Relaxed surfaces of TiAg (P4/nmm)

Miller indices refer to the conventional cell with roughly a = 2.9 Å, c = 8.1 Å. A slab's termination, or an adsorbate's site, needn't be the most stable one. Unless it was free, the lattice is the bulk crystal's, which may come from another functional.

A (001) slab (2 Ag and 2 Ti atoms), relaxed in RPBE:
4
Lattice="2.9509 0 0 0 2.9509 0 0 0 20.859" pbc="T T F"
Ag 2.213 2.213 7.393
Ti 0.738 0.738 9.469
Ti 2.213 2.213 11.39
Ag 0.738 0.738 13.466

A (001) slab with CO added as an adsorbate (8 Ag, 1 C, 1 O and 8 Ti atoms), relaxed in RPBE with the first 8 atoms held:
18
Lattice="5.9019 0 0 0 5.9019 0 0 0 20.859" pbc="T T F"
Ag 2.213 2.213 6.143
Ag 5.164 2.213 6.143
Ag 2.213 5.164 6.143
Ag 5.164 5.164 6.143
Ti 0.738 0.738 8.219
Ti 3.689 0.738 8.219
Ti 0.738 3.689 8.219
Ti 3.689 3.689 8.219
Ti 2.234 2.233 10.143
Ti 5.144 2.234 10.143
Ti 2.234 5.144 10.144
Ti 5.144 5.143 10.143
Ag 0.737 0.737 12.19
Ag 3.689 0.737 12.199
Ag 0.737 3.688 12.199
Ag 3.689 3.688 12.415
C 3.607 3.61 14.612
O 3.477 3.484 15.747

A (001) slab with CO added as an adsorbate (8 Ag, 1 C, 1 O and 8 Ti atoms), relaxed in RPBE with the first 8 atoms held:
18
Lattice="5.9019 0 0 0 5.9019 0 0 0 20.859" pbc="T T F"
Ag 2.213 2.213 6.143
Ag 5.164 2.213 6.143
Ag 2.213 5.164 6.143
Ag 5.164 5.164 6.143
Ti 0.738 0.738 8.219
Ti 3.689 0.738 8.219
Ti 0.738 3.689 8.219
Ti 3.689 3.689 8.219
Ti 2.213 2.213 10.146
Ti 5.164 2.213 10.147
Ti 2.213 5.164 10.147
Ti 5.164 5.164 10.149
Ag 0.738 0.738 12.223
Ag 3.689 0.738 12.223
Ag 0.738 3.689 12.223
Ag 3.689 3.689 12.223
C 2.213 2.213 16.888
O 2.213 2.213 18.028
